Relaxed structures from a DFT study of the reaction N-SiH2I* + NH3 → N-SiH2(NH2)* + HI (co-reactant's ligand exchange; following N-H* + SiH2I2 → N-SiH2I* + HI; the grafted Si is bonded to one NH of the surface) on β-Si3N4(0001) with 6.0 NH2 and 6.0 NH per nm²

They can include metastable forms and reference structures, such as a clean host or a free molecule. Learned potentials proposed many of the starting structures, and made any amorphous part.

A slab (H49IN70Si46), relaxed in r2SCAN+rVV10 with the first 60 atoms held:
166
Lattice="13.1581 0 0 -6.5791 11.3953 0 0 0 25" pbc="T T F"
H 10.907 0.976 6
H 6.859 1.361 6
H 1.971 1.461 6
H 4.328 4.775 6
H 0.28 5.159 6
H 8.55 5.26 6
H -2.251 8.573 6
H 6.859 8.958 6
H 1.971 9.058 6
H 4.546 1.866 6.36
H -0.657 2.727 6.36
H 9.268 3.005 6.359
H -2.033 5.664 6.36
H 5.922 6.525 6.36
H 2.69 6.803 6.359
H 4.546 9.463 6.36
H -0.657 10.323 6.36
H -3.89 10.602 6.359
N 8.772 0 7.197
Si 10.487 0.212 7.197
Si 7.731 1.378 7.197
Si 1.52 2.207 7.197
N -0.203 2.392 7.197
N 4.609 2.426 7.197
N 8.752 2.779 7.197
N 2.193 3.798 7.197
Si 3.908 4.011 7.197
Si 1.152 5.177 7.197
Si 8.099 6.006 7.197
N -1.97 6.225 7.197
N 6.376 6.19 7.197
N 2.173 6.577 7.197
N -4.386 7.597 7.197
Si -2.672 7.809 7.197
Si 7.731 8.975 7.197
Si 1.52 9.804 7.197
N -0.203 9.989 7.197
N 4.609 10.023 7.197
N -4.406 10.375 7.197
N 4.386 0 8.649
N 10.985 1.02 8.649
N 1.97 1.372 8.649
N 6.782 1.406 8.649
Si 5.059 1.591 8.649
Si -1.152 2.42 8.649
Si 9.251 3.586 8.649
N -2.193 3.798 8.649
N 4.406 4.818 8.649
N 0.203 5.205 8.649
N 8.549 5.171 8.649
Si -1.52 5.39 8.649
Si 5.427 6.218 8.649
Si 2.672 7.384 8.649
N 4.386 7.597 8.649
N -2.173 8.617 8.649
N 1.97 8.969 8.649
N 6.782 9.003 8.649
Si 5.059 9.188 8.649
Si -1.152 10.017 8.649
Si -3.908 11.183 8.649
N 8.77 0 10.133
Si 10.492 0.203 10.106
Si 7.737 1.392 10.106
Si 1.504 2.208 10.102
N -0.22 2.391 10.095
N 4.619 2.412 10.097
N 8.759 2.793 10.094
N 2.193 3.799 10.131
Si 3.915 3.997 10.102
Si 1.159 5.189 10.102
Si 8.086 6.007 10.102
N -1.962 6.212 10.095
N 6.361 6.191 10.094
N 2.182 6.591 10.095
N -4.387 7.598 10.129
Si -2.667 7.797 10.102
Si 7.738 8.987 10.102
Si 1.507 9.806 10.1
N -0.219 9.988 10.096
N 4.614 10.01 10.094
N -4.399 10.389 10.095
N 10.985 1 11.56
N 1.955 1.378 11.554
N 6.799 1.423 11.564
Si 5.08 1.586 11.559
Si -1.167 2.403 11.558
Si 9.248 3.604 11.553
N -2.192 3.799 11.647
N 4.413 4.802 11.556
N 0.217 5.226 11.557
N 8.533 5.178 11.556
Si -1.505 5.386 11.557
Si 5.418 6.208 11.555
Si 2.672 7.401 11.553
N -2.174 8.599 11.557
N 1.951 8.974 11.558
N 6.795 9.015 11.555
Si 5.075 9.189 11.554
Si -1.168 10.003 11.552
Si -3.913 11.2 11.556
N 4.386 -0.001 11.653
N 4.388 7.599 11.65
N -0.149 2.428 12.928
N 4.553 2.447 12.941
N 8.751 2.733 12.932
N 6.422 6.22 12.937
N -2.018 6.252 12.938
N 2.191 6.515 12.941
N -0.154 10.009 12.93
N 4.564 10.063 12.929
N -4.409 10.324 12.937
Si 7.726 1.374 13.041
Si 1.539 2.211 13.016
Si 3.9 4.024 13.017
Si 1.143 5.156 13.02
Si 8.117 6.007 13.02
Si -2.685 7.824 13.022
Si 7.719 8.962 13.02
Si 1.541 9.826 13.01
Si 10.483 0.244 13.05
N 8.77 0.005 13.202
N 2.197 3.8 13.182
N 8.768 7.599 13.186
H 4.095 1.817 13.601
H 9.492 2.723 13.632
H -0.502 3.082 13.625
H -2.422 5.619 13.627
H 2.983 6.404 13.579
H 6.077 6.891 13.622
H -3.658 10.29 13.625
H 4.264 9.428 13.66
H -0.574 10.557 13.672
H 1.809 7.908 14.24
N 10.946 1.103 14.439
N 2.109 1.382 14.423
N 4.336 4.938 14.419
N 0.147 5.102 14.429
N 8.666 5.172 14.433
N -2.245 8.72 14.433
N 1.996 8.902 14.408
N 6.719 8.906 14.434
N 6.822 1.463 14.5
H 5.981 2.022 14.495
H 1.78 0.438 14.57
H 11.902 1.376 14.587
H 8.312 4.236 14.578
H 5.316 5.134 14.56
H -0.519 5.849 14.563
H -1.265 8.843 14.645
H 6.123 9.704 14.608
H 6.732 0.659 15.105
H 10.355 1.211 15.259
H 2.056 1.924 15.274
H 3.898 4.624 15.274
H 0.64 4.89 15.285
H 8.608 5.719 15.281
H -2.747 8.453 15.268
H 7.218 8.646 15.273
Si 2.282 9.341 16.01
H 8.256 2.044 16.061
H 3.189 10.495 16.145
N 9.062 2.019 16.688
H 2.749 8.165 16.777
H 9.309 2.977 16.907
I 0.21 10.068 17.234
H 8.748 1.587 17.549

A slab (H49IN70Si46), relaxed in r2SCAN+rVV10 with the first 60 atoms held:
166
Lattice="13.1581 0 0 -6.5791 11.3953 0 0 0 25" pbc="T T F"
H 10.907 0.976 6
H 6.859 1.361 6
H 1.971 1.461 6
H 4.328 4.775 6
H 0.28 5.159 6
H 8.55 5.26 6
H -2.251 8.573 6
H 6.859 8.958 6
H 1.971 9.058 6
H 4.546 1.866 6.36
H -0.657 2.727 6.36
H 9.268 3.005 6.359
H -2.033 5.664 6.36
H 5.922 6.525 6.36
H 2.69 6.803 6.359
H 4.546 9.463 6.36
H -0.657 10.323 6.36
H -3.89 10.602 6.359
N 8.772 0 7.197
Si 10.487 0.212 7.197
Si 7.731 1.378 7.197
Si 1.52 2.207 7.197
N -0.203 2.392 7.197
N 4.609 2.426 7.197
N 8.752 2.779 7.197
N 2.193 3.798 7.197
Si 3.908 4.011 7.197
Si 1.152 5.177 7.197
Si 8.099 6.006 7.197
N -1.97 6.225 7.197
N 6.376 6.19 7.197
N 2.173 6.577 7.197
N -4.386 7.597 7.197
Si -2.672 7.809 7.197
Si 7.731 8.975 7.197
Si 1.52 9.804 7.197
N -0.203 9.989 7.197
N 4.609 10.023 7.197
N -4.406 10.375 7.197
N 4.386 0 8.649
N 10.985 1.02 8.649
N 1.97 1.372 8.649
N 6.782 1.406 8.649
Si 5.059 1.591 8.649
Si -1.152 2.42 8.649
Si 9.251 3.586 8.649
N -2.193 3.798 8.649
N 4.406 4.818 8.649
N 0.203 5.205 8.649
N 8.549 5.171 8.649
Si -1.52 5.39 8.649
Si 5.427 6.218 8.649
Si 2.672 7.384 8.649
N 4.386 7.597 8.649
N -2.173 8.617 8.649
N 1.97 8.969 8.649
N 6.782 9.003 8.649
Si 5.059 9.188 8.649
Si -1.152 10.017 8.649
Si -3.908 11.183 8.649
Si 10.49 0.2 10.102
Si 7.737 1.388 10.108
Si 1.505 2.207 10.103
N -0.219 2.388 10.095
N 4.618 2.412 10.097
N 8.759 2.79 10.089
N 2.192 3.798 10.131
Si 3.913 3.997 10.101
Si 1.16 5.189 10.102
Si 8.084 6.008 10.101
N -1.96 6.215 10.092
N 6.358 6.191 10.095
N 2.182 6.592 10.096
N -4.388 7.599 10.128
Si -2.668 7.797 10.1
Si 7.737 8.989 10.102
Si 1.504 9.804 10.103
N -0.222 9.987 10.101
N 4.615 10.009 10.095
N -4.399 10.391 10.097
N 2.192 11.391 10.127
Si 9.251 3.605 11.543
Si -1.502 5.379 11.547
N 10.985 0.998 11.556
N 1.948 1.377 11.561
N 6.803 1.418 11.564
Si 5.087 1.588 11.558
Si -1.167 2.402 11.555
N -2.188 3.796 11.63
N 4.403 4.804 11.556
N 0.219 5.227 11.558
N 8.532 5.177 11.551
Si 5.413 6.206 11.555
Si 2.668 7.402 11.556
N -2.177 8.599 11.559
N 1.937 8.971 11.567
N 6.795 9.019 11.558
Si 5.076 9.189 11.556
Si -1.173 10.007 11.557
Si -3.913 11.202 11.557
N 4.383 0.003 11.651
N 4.386 7.601 11.652
N -0.163 2.421 12.936
N 4.557 2.456 12.928
N 8.767 2.741 12.92
N -2.027 6.233 12.925
N 6.418 6.215 12.937
N 2.197 6.516 12.949
N -0.177 10.015 12.947
N 4.559 10.06 12.934
N -4.405 10.321 12.941
Si 10.461 0.236 13.026
Si 1.53 2.213 13.019
Si 3.894 4.02 13.018
Si 1.139 5.162 13.025
Si 8.112 5.997 13.02
Si -2.69 7.801 13.008
Si 7.722 8.957 13.022
Si 1.517 9.829 13.018
Si 7.729 1.396 13.054
N 8.755 0.005 13.17
N 2.188 3.801 13.185
N 8.765 7.591 13.18
H 9.497 2.733 13.628
H -0.515 3.08 13.628
H -2.432 5.6 13.613
H 2.996 6.383 13.574
H 6.078 6.888 13.622
H 4.217 9.423 13.646
H -3.669 10.307 13.642
H 4.27 1.835 13.677
H -0.611 10.517 13.716
H 1.914 7.922 14.232
N 10.886 1.118 14.437
N 4.331 4.929 14.424
N 0.141 5.108 14.432
N 8.669 5.174 14.432
N 1.991 8.928 14.423
N 6.724 8.897 14.432
N 2.039 1.379 14.459
N 6.91 1.588 14.537
H 6.333 2.421 14.548
N -2.211 8.621 14.462
H 1.653 0.448 14.561
H 11.848 1.326 14.647
H 8.363 4.225 14.593
H 5.31 5.14 14.555
H -0.523 5.859 14.558
H -1.209 8.662 14.614
H 6.093 9.669 14.593
H 6.354 0.851 14.97
H 10.32 0.967 15.259
H 1.836 1.927 15.288
H 3.909 4.601 15.282
H 0.65 4.941 15.29
H 8.629 5.72 15.282
H -2.635 8.182 15.272
H 7.211 8.642 15.28
H -2.174 10.428 15.512
H 3.886 0.577 15.599
N -1.903 11.366 15.804
Si 2.133 9.384 16.042
H 2.086 10.852 16.197
H 3.329 8.804 16.697
H -1.762 11.347 16.807
I 0.269 8.479 17.439

A slab (H49IN70Si46), relaxed in r2SCAN+rVV10 with the first 60 atoms held:
166
Lattice="13.1581 0 0 -6.5791 11.3953 0 0 0 25" pbc="T T F"
H 10.907 0.976 6
H 6.859 1.361 6
H 1.971 1.461 6
H 4.328 4.775 6
H 0.28 5.159 6
H 8.55 5.26 6
H -2.251 8.573 6
H 6.859 8.958 6
H 1.971 9.058 6
H 4.546 1.866 6.36
H -0.657 2.727 6.36
H 9.268 3.005 6.359
H -2.033 5.664 6.36
H 5.922 6.525 6.36
H 2.69 6.803 6.359
H 4.546 9.463 6.36
H -0.657 10.323 6.36
H -3.89 10.602 6.359
N 8.772 0 7.197
Si 10.487 0.212 7.197
Si 7.731 1.378 7.197
Si 1.52 2.207 7.197
N -0.203 2.392 7.197
N 4.609 2.426 7.197
N 8.752 2.779 7.197
N 2.193 3.798 7.197
Si 3.908 4.011 7.197
Si 1.152 5.177 7.197
Si 8.099 6.006 7.197
N -1.97 6.225 7.197
N 6.376 6.19 7.197
N 2.173 6.577 7.197
N -4.386 7.597 7.197
Si -2.672 7.809 7.197
Si 7.731 8.975 7.197
Si 1.52 9.804 7.197
N -0.203 9.989 7.197
N 4.609 10.023 7.197
N -4.406 10.375 7.197
N 4.386 0 8.649
N 10.985 1.02 8.649
N 1.97 1.372 8.649
N 6.782 1.406 8.649
Si 5.059 1.591 8.649
Si -1.152 2.42 8.649
Si 9.251 3.586 8.649
N -2.193 3.798 8.649
N 4.406 4.818 8.649
N 0.203 5.205 8.649
N 8.549 5.171 8.649
Si -1.52 5.39 8.649
Si 5.427 6.218 8.649
Si 2.672 7.384 8.649
N 4.386 7.597 8.649
N -2.173 8.617 8.649
N 1.97 8.969 8.649
N 6.782 9.003 8.649
Si 5.059 9.188 8.649
Si -1.152 10.017 8.649
Si -3.908 11.183 8.649
Si 10.492 0.202 10.103
Si 7.737 1.391 10.104
Si 1.505 2.208 10.102
N -0.22 2.392 10.096
N 4.618 2.413 10.096
N 8.76 2.791 10.095
N 2.192 3.799 10.126
Si 3.913 3.998 10.102
Si 1.158 5.187 10.102
Si 8.086 6.007 10.102
N -1.963 6.212 10.095
N 6.361 6.19 10.095
N 2.182 6.59 10.094
N -4.386 7.597 10.13
Si -2.665 7.798 10.102
Si 7.74 8.987 10.101
Si 1.504 9.804 10.101
N -0.22 9.988 10.096
N 4.616 10.01 10.095
N -4.399 10.39 10.095
N 2.192 11.393 10.135
Si 2.674 7.397 11.55
N 10.988 1.003 11.557
N 1.952 1.378 11.555
N 6.797 1.418 11.559
Si 5.076 1.589 11.56
Si -1.163 2.41 11.559
Si 9.246 3.603 11.557
N 4.409 4.801 11.554
N 0.215 5.225 11.556
N 8.532 5.176 11.556
Si -1.506 5.388 11.558
Si 5.419 6.201 11.557
N 4.39 7.597 11.65
N -2.171 8.601 11.556
N 1.948 8.969 11.56
N 6.796 9.014 11.555
Si 5.079 9.183 11.552
Si -1.169 10.007 11.556
Si -3.915 11.201 11.558
N 4.384 0.003 11.65
N -2.193 3.8 11.65
N -0.156 2.421 12.94
N 4.577 2.458 12.944
N 8.751 2.726 12.938
N 6.422 6.208 12.939
N -2.014 6.256 12.939
N 2.196 6.516 12.943
N -0.162 10.023 12.937
N 4.565 10.055 12.931
N -4.412 10.326 12.94
Si 10.478 0.233 13.023
Si 7.719 1.368 13.028
Si 1.54 2.212 13.019
Si 3.899 4.024 13.021
Si 1.141 5.157 13.019
Si 8.117 6.005 13.022
Si -2.683 7.827 13.022
Si 7.723 8.96 13.019
Si 1.527 9.823 13.007
N 8.772 0.001 13.192
N 2.195 3.801 13.158
N 8.769 7.597 13.181
H 4.163 1.828 13.631
H 9.501 2.695 13.627
H -0.492 3.095 13.628
H -2.411 5.624 13.632
H 3.004 6.37 13.556
H 6.069 6.864 13.634
H 4.226 9.414 13.64
H -3.657 10.285 13.625
H -0.511 10.687 13.628
H 1.91 7.893 14.173
N 10.92 1.128 14.428
N 6.73 1.287 14.438
N 2.111 1.398 14.43
N 4.294 4.94 14.426
N 0.166 5.094 14.44
N 8.68 5.178 14.43
N -2.255 8.734 14.426
N 2.009 8.895 14.398
N 6.722 8.898 14.433
H 1.799 0.453 14.598
H 11.894 1.35 14.57
H 6.06 2.024 14.599
H 8.357 4.234 14.584
H -0.488 5.852 14.581
H -1.277 8.922 14.592
H 6.116 9.691 14.593
H 5.257 5.128 14.652
H 3.711 4.781 15.239
H 10.463 0.848 15.284
H 7.207 1.019 15.287
H 2.089 1.958 15.271
H 0.732 4.945 15.269
H 8.654 5.723 15.28
H -2.702 8.423 15.278
H 7.232 8.662 15.274
Si 2.234 9.272 16.017
H 2.547 10.704 16.217
H 3.26 8.412 16.653
N 2.248 5.302 17.134
H 1.597 6.077 17.23
H 3.146 5.664 17.439
I 0.223 8.864 17.452
H 1.971 4.617 17.829

A slab (H49IN70Si46), relaxed in r2SCAN+rVV10 with the first 60 atoms held:
166
Lattice="13.1581 0 0 -6.5791 11.3953 0 0 0 25" pbc="T T F"
H 10.907 0.976 6
H 6.859 1.361 6
H 1.971 1.461 6
H 4.328 4.775 6
H 0.28 5.159 6
H 8.55 5.26 6
H -2.251 8.573 6
H 6.859 8.958 6
H 1.971 9.058 6
H 4.546 1.866 6.36
H -0.657 2.727 6.36
H 9.268 3.005 6.359
H -2.033 5.664 6.36
H 5.922 6.525 6.36
H 2.69 6.803 6.359
H 4.546 9.463 6.36
H -0.657 10.323 6.36
H -3.89 10.602 6.359
N 8.772 0 7.197
Si 10.487 0.212 7.197
Si 7.731 1.378 7.197
Si 1.52 2.207 7.197
N -0.203 2.392 7.197
N 4.609 2.426 7.197
N 8.752 2.779 7.197
N 2.193 3.798 7.197
Si 3.908 4.011 7.197
Si 1.152 5.177 7.197
Si 8.099 6.006 7.197
N -1.97 6.225 7.197
N 6.376 6.19 7.197
N 2.173 6.577 7.197
N -4.386 7.597 7.197
Si -2.672 7.809 7.197
Si 7.731 8.975 7.197
Si 1.52 9.804 7.197
N -0.203 9.989 7.197
N 4.609 10.023 7.197
N -4.406 10.375 7.197
N 4.386 0 8.649
N 10.985 1.02 8.649
N 1.97 1.372 8.649
N 6.782 1.406 8.649
Si 5.059 1.591 8.649
Si -1.152 2.42 8.649
Si 9.251 3.586 8.649
N -2.193 3.798 8.649
N 4.406 4.818 8.649
N 0.203 5.205 8.649
N 8.549 5.171 8.649
Si -1.52 5.39 8.649
Si 5.427 6.218 8.649
Si 2.672 7.384 8.649
N 4.386 7.597 8.649
N -2.173 8.617 8.649
N 1.97 8.969 8.649
N 6.782 9.003 8.649
Si 5.059 9.188 8.649
Si -1.152 10.017 8.649
Si -3.908 11.183 8.649
Si 10.492 0.202 10.103
Si 7.737 1.391 10.104
Si 1.505 2.207 10.103
N -0.22 2.392 10.096
N 4.619 2.413 10.096
N 8.761 2.791 10.095
N 2.192 3.799 10.132
Si 3.914 3.998 10.102
Si 1.158 5.188 10.102
Si 8.086 6.007 10.102
N -1.962 6.212 10.094
N 6.36 6.19 10.095
N 2.182 6.59 10.095
N -4.386 7.597 10.126
Si -2.665 7.798 10.102
Si 7.739 8.987 10.101
Si 1.504 9.804 10.101
N -0.219 9.989 10.095
N 4.615 10.01 10.095
N -4.4 10.39 10.095
N 2.192 11.394 10.136
N 4.384 0.001 11.647
N 10.987 1.003 11.558
N 1.951 1.377 11.558
N 6.797 1.418 11.559
Si 5.077 1.585 11.557
Si -1.166 2.41 11.558
Si 9.243 3.603 11.557
N 4.409 4.802 11.556
N 0.215 5.224 11.558
N 8.53 5.175 11.554
Si -1.508 5.388 11.557
Si 5.421 6.204 11.557
Si 2.674 7.398 11.551
N -2.168 8.601 11.553
N 1.949 8.969 11.56
N 6.795 9.014 11.554
Si 5.08 9.186 11.554
Si -1.167 10.007 11.555
Si -3.915 11.198 11.559
N -2.195 3.8 11.65
N 4.39 7.598 11.652
N -0.156 2.426 12.937
N 4.565 2.451 12.939
N 8.745 2.728 12.937
N 6.423 6.208 12.941
N -2.016 6.255 12.938
N 2.198 6.511 12.941
N -0.161 10.026 12.936
N 4.565 10.058 12.933
N -4.41 10.324 12.94
Si 10.477 0.236 13.027
Si 7.717 1.369 13.032
Si 1.537 2.206 13.023
Si 3.9 4.019 13.018
Si 1.145 5.154 13.016
Si 8.12 6.004 13.022
Si -2.684 7.831 13.02
Si 7.725 8.957 13.018
Si 1.528 9.823 13.008
N 8.771 0.001 13.201
N 2.194 3.797 13.184
N 8.77 7.594 13.162
H 4.155 1.818 13.624
H 9.484 2.715 13.638
H -0.505 3.087 13.629
H -2.449 5.62 13.609
H 2.997 6.384 13.568
H 6.084 6.883 13.626
H 4.235 9.419 13.649
H -3.653 10.266 13.622
H -0.51 10.691 13.625
H 1.844 7.892 14.191
N 10.923 1.139 14.427
N 6.722 1.295 14.432
N 2.1 1.38 14.429
N 4.33 4.935 14.422
N 0.144 5.127 14.429
N 8.691 5.193 14.432
N -2.274 8.735 14.425
N 1.995 8.889 14.399
N 6.729 8.883 14.432
H -0.502 5.901 14.514
H 1.811 0.423 14.568
H 11.902 1.336 14.568
H 6.049 2.025 14.603
H 8.343 4.27 14.642
H 5.309 5.141 14.561
H -1.303 8.966 14.582
H 6.129 9.675 14.616
H 10.472 0.845 15.282
H 7.146 0.956 15.283
H 2.057 1.913 15.285
H 3.893 4.621 15.277
H 0.656 4.983 15.289
H 8.779 5.773 15.257
H -2.693 8.362 15.269
H 7.238 8.617 15.265
Si 2.207 9.266 16.024
H -2.23 5.737 16.2
H 3.017 10.487 16.219
N -2.531 6.49 16.811
H 2.784 8.115 16.751
H -1.717 7.079 16.965
I 0.099 9.776 17.275
H -2.746 6.064 17.706

A slab (H48N70Si46), relaxed in r2SCAN+rVV10 with the first 60 atoms held:
164
Lattice="13.1581 0 0 -6.5791 11.3953 0 0 0 25" pbc="T T F"
H 10.907 0.976 6
H 6.859 1.361 6
H 1.971 1.461 6
H 4.328 4.775 6
H 0.28 5.159 6
H 8.55 5.26 6
H -2.251 8.573 6
H 6.859 8.958 6
H 1.971 9.058 6
H 4.546 1.866 6.36
H -0.657 2.727 6.36
H 9.268 3.005 6.359
H -2.033 5.664 6.36
H 5.922 6.525 6.36
H 2.69 6.803 6.359
H 4.546 9.463 6.36
H -0.657 10.323 6.36
H -3.89 10.602 6.359
N 8.772 0 7.197
Si 10.487 0.212 7.197
Si 7.731 1.378 7.197
Si 1.52 2.207 7.197
N -0.203 2.392 7.197
N 4.609 2.426 7.197
N 8.752 2.779 7.197
N 2.193 3.798 7.197
Si 3.908 4.011 7.197
Si 1.152 5.177 7.197
Si 8.099 6.006 7.197
N -1.97 6.225 7.197
N 6.376 6.19 7.197
N 2.173 6.577 7.197
N -4.386 7.597 7.197
Si -2.672 7.809 7.197
Si 7.731 8.975 7.197
Si 1.52 9.804 7.197
N -0.203 9.989 7.197
N 4.609 10.023 7.197
N -4.406 10.375 7.197
N 4.386 0 8.649
N 10.985 1.02 8.649
N 1.97 1.372 8.649
N 6.782 1.406 8.649
Si 5.059 1.591 8.649
Si -1.152 2.42 8.649
Si 9.251 3.586 8.649
N -2.193 3.798 8.649
N 4.406 4.818 8.649
N 0.203 5.205 8.649
N 8.549 5.171 8.649
Si -1.52 5.39 8.649
Si 5.427 6.218 8.649
Si 2.672 7.384 8.649
N 4.386 7.597 8.649
N -2.173 8.617 8.649
N 1.97 8.969 8.649
N 6.782 9.003 8.649
Si 5.059 9.188 8.649
Si -1.152 10.017 8.649
Si -3.908 11.183 8.649
Si 10.492 0.202 10.103
Si 7.738 1.39 10.104
Si 1.506 2.208 10.102
N -0.219 2.393 10.094
N 4.619 2.413 10.096
N 8.76 2.792 10.095
N 2.193 3.799 10.131
Si 3.915 3.998 10.102
Si 1.158 5.188 10.102
Si 8.086 6.005 10.103
N -1.962 6.212 10.094
N 6.36 6.19 10.095
N 2.182 6.59 10.094
N -4.386 7.596 10.132
Si -2.665 7.798 10.102
Si 7.739 8.986 10.101
Si 1.505 9.803 10.103
N -0.219 9.988 10.094
N 4.616 10.01 10.095
N -4.4 10.389 10.095
N 2.193 11.394 10.132
N 4.385 0.003 11.646
N 10.988 1.005 11.556
N 1.951 1.376 11.556
N 6.798 1.419 11.559
Si 5.079 1.588 11.558
Si -1.164 2.41 11.555
Si 9.245 3.6 11.56
N -2.194 3.8 11.648
N 4.412 4.8 11.557
N 0.215 5.221 11.556
N 8.53 5.174 11.559
Si -1.506 5.386 11.556
Si 5.417 6.206 11.556
Si 2.669 7.399 11.553
N -2.17 8.602 11.556
N 1.947 8.969 11.56
N 6.794 9.013 11.556
Si 5.074 9.184 11.554
Si -1.165 10.008 11.554
Si -3.912 11.2 11.555
N 4.387 7.596 11.65
N -0.155 2.43 12.934
N 4.568 2.454 12.941
N 8.755 2.721 12.941
N 6.423 6.221 12.939
N -2.02 6.253 12.937
N 2.189 6.508 12.935
N -0.159 10.028 12.931
N 4.564 10.055 12.93
N -4.404 10.323 12.937
Si 10.48 0.234 13.025
Si 7.724 1.361 13.028
Si 1.538 2.208 13.02
Si 3.9 4.022 13.019
Si 1.143 5.154 13.017
Si 8.118 6.007 13.022
Si -2.682 7.827 13.02
Si 7.724 8.961 13.016
Si 1.532 9.813 13.021
N 2.196 3.796 13.184
N -4.388 7.599 13.187
N 2.197 11.391 13.191
H 4.164 1.82 13.629
H 9.506 2.676 13.631
H -0.496 3.103 13.619
H -2.432 5.62 13.621
H 2.97 6.419 13.587
H 6.076 6.886 13.627
H -3.647 10.278 13.619
H -0.503 10.696 13.619
H 4.227 9.431 13.656
H 1.754 7.922 14.283
N 10.927 1.133 14.429
N 6.728 1.283 14.434
N 2.096 1.377 14.428
N 4.335 4.937 14.424
N 0.145 5.099 14.425
N 8.678 5.177 14.429
N -2.239 8.729 14.427
N 1.965 8.91 14.428
N 6.724 8.921 14.439
H 11.911 1.354 14.503
H 1.784 0.426 14.564
H 6.077 2.033 14.606
H 8.379 4.223 14.568
H 5.319 5.12 14.566
H -0.521 5.848 14.551
H -1.259 8.93 14.561
H 6.125 9.727 14.57
H 10.613 0.662 15.27
H 7.206 0.991 15.274
H 2.03 1.914 15.282
H 3.892 4.623 15.276
H 0.642 4.903 15.283
H 8.635 5.711 15.285
H -2.667 8.403 15.282
H 7.268 8.748 15.276
H 4.589 8.943 16.049
Si 2.253 9.354 16.045
N 3.932 9.67 16.307
H 1.572 10.612 16.461
H 1.725 8.239 16.887
H 4.21 10.081 17.188

A slab (H48N70Si46), relaxed in r2SCAN+rVV10 with the first 60 atoms held:
164
Lattice="13.1581 0 0 -6.5791 11.3953 0 0 0 25" pbc="T T F"
H 10.907 0.976 6
H 6.859 1.361 6
H 1.971 1.461 6
H 4.328 4.775 6
H 0.28 5.159 6
H 8.55 5.26 6
H -2.251 8.573 6
H 6.859 8.958 6
H 1.971 9.058 6
H 4.546 1.866 6.36
H -0.657 2.727 6.36
H 9.268 3.005 6.359
H -2.033 5.664 6.36
H 5.922 6.525 6.36
H 2.69 6.803 6.359
H 4.546 9.463 6.36
H -0.657 10.323 6.36
H -3.89 10.602 6.359
N 8.772 0 7.197
Si 10.487 0.212 7.197
Si 7.731 1.378 7.197
Si 1.52 2.207 7.197
N -0.203 2.392 7.197
N 4.609 2.426 7.197
N 8.752 2.779 7.197
N 2.193 3.798 7.197
Si 3.908 4.011 7.197
Si 1.152 5.177 7.197
Si 8.099 6.006 7.197
N -1.97 6.225 7.197
N 6.376 6.19 7.197
N 2.173 6.577 7.197
N -4.386 7.597 7.197
Si -2.672 7.809 7.197
Si 7.731 8.975 7.197
Si 1.52 9.804 7.197
N -0.203 9.989 7.197
N 4.609 10.023 7.197
N -4.406 10.375 7.197
N 4.386 0 8.649
N 10.985 1.02 8.649
N 1.97 1.372 8.649
N 6.782 1.406 8.649
Si 5.059 1.591 8.649
Si -1.152 2.42 8.649
Si 9.251 3.586 8.649
N -2.193 3.798 8.649
N 4.406 4.818 8.649
N 0.203 5.205 8.649
N 8.549 5.171 8.649
Si -1.52 5.39 8.649
Si 5.427 6.218 8.649
Si 2.672 7.384 8.649
N 4.386 7.597 8.649
N -2.173 8.617 8.649
N 1.97 8.969 8.649
N 6.782 9.003 8.649
Si 5.059 9.188 8.649
Si -1.152 10.017 8.649
Si -3.908 11.183 8.649
N 8.772 0 10.133
Si 10.493 0.201 10.103
Si 7.737 1.391 10.103
Si 1.506 2.208 10.102
N -0.219 2.393 10.095
N 4.617 2.413 10.095
N 8.76 2.792 10.095
N 2.194 3.799 10.131
Si 3.915 3.999 10.102
Si 1.159 5.189 10.102
Si 8.086 6.006 10.102
N -1.961 6.213 10.095
N 6.361 6.189 10.094
N 2.183 6.59 10.094
N -4.387 7.597 10.13
Si -2.666 7.798 10.103
Si 7.737 8.987 10.102
Si 1.506 9.804 10.102
N -0.218 9.989 10.093
N 4.616 10.009 10.096
N -4.401 10.39 10.094
N 4.383 0.001 11.646
N 10.992 1.002 11.557
N 1.951 1.378 11.556
N 6.793 1.422 11.56
Si 5.073 1.586 11.556
Si -1.162 2.41 11.557
Si 9.249 3.604 11.556
N -2.19 3.801 11.648
N 4.415 4.798 11.558
N 0.218 5.222 11.558
N 8.533 5.176 11.556
Si -1.502 5.389 11.558
Si 5.42 6.205 11.557
Si 2.671 7.399 11.554
N 4.389 7.595 11.65
N -2.171 8.601 11.555
N 1.953 8.971 11.556
N 6.794 9.018 11.557
Si 5.075 9.183 11.557
Si -1.167 10.006 11.551
Si -3.915 11.199 11.555
N -0.156 2.425 12.938
N 4.563 2.446 12.944
N 8.762 2.723 12.936
N 6.426 6.219 12.938
N -2.01 6.258 12.939
N 2.189 6.516 12.94
N -0.156 10.023 12.923
N 4.557 10.049 12.938
N -4.408 10.325 12.939
Si 10.479 0.231 13.024
Si 7.726 1.366 13.018
Si 1.537 2.209 13.02
Si 3.901 4.02 13.02
Si 1.146 5.158 13.02
Si 8.123 6.01 13.02
Si -2.675 7.831 13.027
Si 7.724 8.961 13.019
Si 1.535 9.813 13.014
N 8.773 0.003 13.183
N 2.196 3.797 13.183
N -4.383 7.601 13.181
H 4.133 1.814 13.619
H 9.521 2.673 13.616
H -0.497 3.099 13.622
H -2.416 5.627 13.628
H 2.969 6.429 13.595
H 6.086 6.897 13.619
H 4.177 9.418 13.64
H -3.649 10.279 13.618
H -0.531 10.639 13.64
H 1.799 7.956 14.319
N 10.917 1.133 14.428
N 2.1 1.377 14.427
N 4.34 4.93 14.422
N 0.149 5.097 14.429
N 8.685 5.177 14.424
N -2.257 8.729 14.439
N 2.002 8.949 14.436
N 6.723 8.891 14.428
N 6.748 1.333 14.458
H 6.066 2.081 14.515
H 1.785 0.428 14.563
H 11.896 1.345 14.553
H 8.381 4.223 14.556
H 5.318 5.142 14.558
H -0.509 5.851 14.565
H 6.074 9.65 14.582
H -1.291 8.902 14.684
H 10.504 0.775 15.279
H 7.334 1.338 15.286
H 2.034 1.914 15.281
H 3.901 4.627 15.28
H 0.65 4.891 15.282
H 8.639 5.706 15.283
H -2.78 8.462 15.262
H 7.214 8.65 15.277
H -0.186 10.827 15.922
Si 1.818 9.535 16.033
H 2.796 10.644 16.23
N 0.2 10.018 16.393
H 2.134 8.456 17.004
H -0.115 9.986 17.351
